Relaxed structures: CoSi2 on In2AsP(001)

The contact is strained to fit the semiconductor's face, in one or more orientations, and the learned potential PET-MAD chose the terminations. DFT then relaxed each cell, with the semiconductor's middle held.

A periodic cell with two interfaces (As15Co32In31P15Si50), relaxed in r2SCAN:
143
Lattice="8.4947 0 0 0 8.4958 0 0.9988 -2.2952 36.52" pbc="T T T"
As 2.124 0 0
As 6.371 0 0
As 2.124 4.248 0
As 6.371 4.248 0
In 2.124 2.124 1.548
In 6.371 2.124 1.548
In 2.124 6.372 1.548
In 6.371 6.372 1.548
P 4.247 2.124 3.001
P 8.495 2.124 3.001
P 4.247 6.372 3.001
P 8.495 6.372 3.001
In 4.247 0 4.454
In 8.495 0 4.454
In 4.247 4.248 4.454
In 8.495 4.248 4.454
As 2.124 0 6.001
As 6.371 0 6.001
As 2.124 4.248 6.001
As 6.371 4.248 6.001
In 2.115 2.119 7.534
In 2.13 6.381 7.543
In 6.455 2.171 7.588
In 6.418 6.32 7.574
P 4.23 2.278 8.971
P 4.238 6.213 9.005
P 8.535 6.296 9.017
P 8.564 2.273 9.076
In 4.567 0.001 9.99
In 8.471 0.027 10.271
In 0.414 4.338 10.773
In 3.277 2.567 11.409
In 3.441 5.604 11.459
As 6.209 4.063 11.628
As 2.16 -0.46 11.726
As 6.376 0.114 11.994
Co 3.843 0.561 13.037
Co 6.946 2.243 13.039
Co 1.955 4.052 12.975
Co 8.621 7.521 13.019
Co 7.885 4.76 13.128
Co 5.493 5.764 13.112
Si 1.989 -0.217 14.275
Si 2.871 2.321 14.283
Si 8.812 3.072 14.288
Si 3.685 4.891 14.3
Si 1.144 5.806 14.26
Si 7.916 0.644 14.422
Si 6.146 3.991 14.382
Si 7.089 6.622 14.435
Si 4.573 7.401 14.424
Si 5.376 1.466 14.459
Co 1.186 1.461 15.62
Co 7.948 4.847 15.639
Co 2.798 6.583 15.62
Co 4.518 3.193 15.674
Co 6.25 -0.214 15.777
Si 8.804 3.165 16.95
Si 1.998 -0.224 16.972
Si 7.991 0.636 16.992
Si 5.366 1.503 17.013
Si 2.837 2.325 16.967
Si 6.25 4.03 16.983
Si 3.662 4.892 16.96
Si 1.136 5.703 16.958
Si 7.118 6.529 16.999
Si 4.502 7.401 16.981
Co 8.802 -1.084 18.289
Co 3.683 0.622 18.294
Co 7.098 2.324 18.279
Co 1.988 4.015 18.287
Co 5.386 5.716 18.286
Si 4.542 -1.078 19.595
Si 1.995 -0.233 19.598
Si 7.944 0.624 19.598
Si 5.387 1.478 19.605
Si 2.845 2.32 19.598
Si 8.785 3.171 19.596
Si 6.237 4.016 19.593
Si 3.694 4.857 19.587
Si 1.147 5.712 19.594
Si 7.088 6.566 19.592
Co 6.239 -0.228 20.903
Co 1.152 1.469 20.912
Co 4.55 3.169 20.921
Co 7.926 4.875 20.906
Co 2.853 6.567 20.904
Si 4.555 -1.101 22.215
Si 2.016 -0.219 22.207
Si 7.926 0.64 22.218
Si 5.395 1.462 22.239
Si 2.868 2.283 22.224
Si 8.764 3.162 22.196
Si 6.235 4.038 22.22
Si 3.695 4.865 22.208
Si 1.145 5.716 22.197
Si 7.072 6.569 22.221
Co 8.8 -1.046 23.498
Co 7.099 2.346 23.542
Co 1.972 3.984 23.464
Co 3.712 0.58 23.575
Co 5.378 5.706 23.581
Si 4.304 -1.182 24.823
Si 7.985 0.684 24.847
Si 2.877 2.312 24.826
Si 6.273 3.989 24.844
Si 3.636 4.819 24.799
Si 1.063 5.676 24.757
Si 7.173 6.551 24.818
Si 1.96 -0.251 24.862
Si 5.362 1.595 24.875
Si 8.794 3.147 24.897
Co 6.095 -0.247 25.894
Co 5.411 5.769 26.138
Co 4.514 3.299 26.171
Co 7.907 4.865 26.174
Co 2.647 6.376 26.173
Co 1.319 1.449 26.269
In 1.977 3.958 27.171
P 2.563 -0.182 27.273
P 6.176 4.167 27.437
In 8.018 -0.256 27.491
P 4.778 0.009 27.564
In 1.055 6.203 28.843
In 1.018 1.918 28.946
In 5.224 2.175 28.917
In 5.225 6.243 28.898
As 3.123 1.953 30.519
As 7.37 1.953 30.519
As 3.123 6.201 30.519
As 7.37 6.201 30.519
In 3.123 -0.171 32.067
In 7.37 -0.171 32.067
In 3.123 4.077 32.067
In 7.37 4.077 32.067
P 0.999 -0.171 33.52
P 5.246 -0.171 33.52
P 0.999 4.077 33.52
P 5.246 4.077 33.52
In 0.999 1.953 34.973
In 5.246 1.953 34.973
In 0.999 6.201 34.973
In 5.246 6.201 34.973
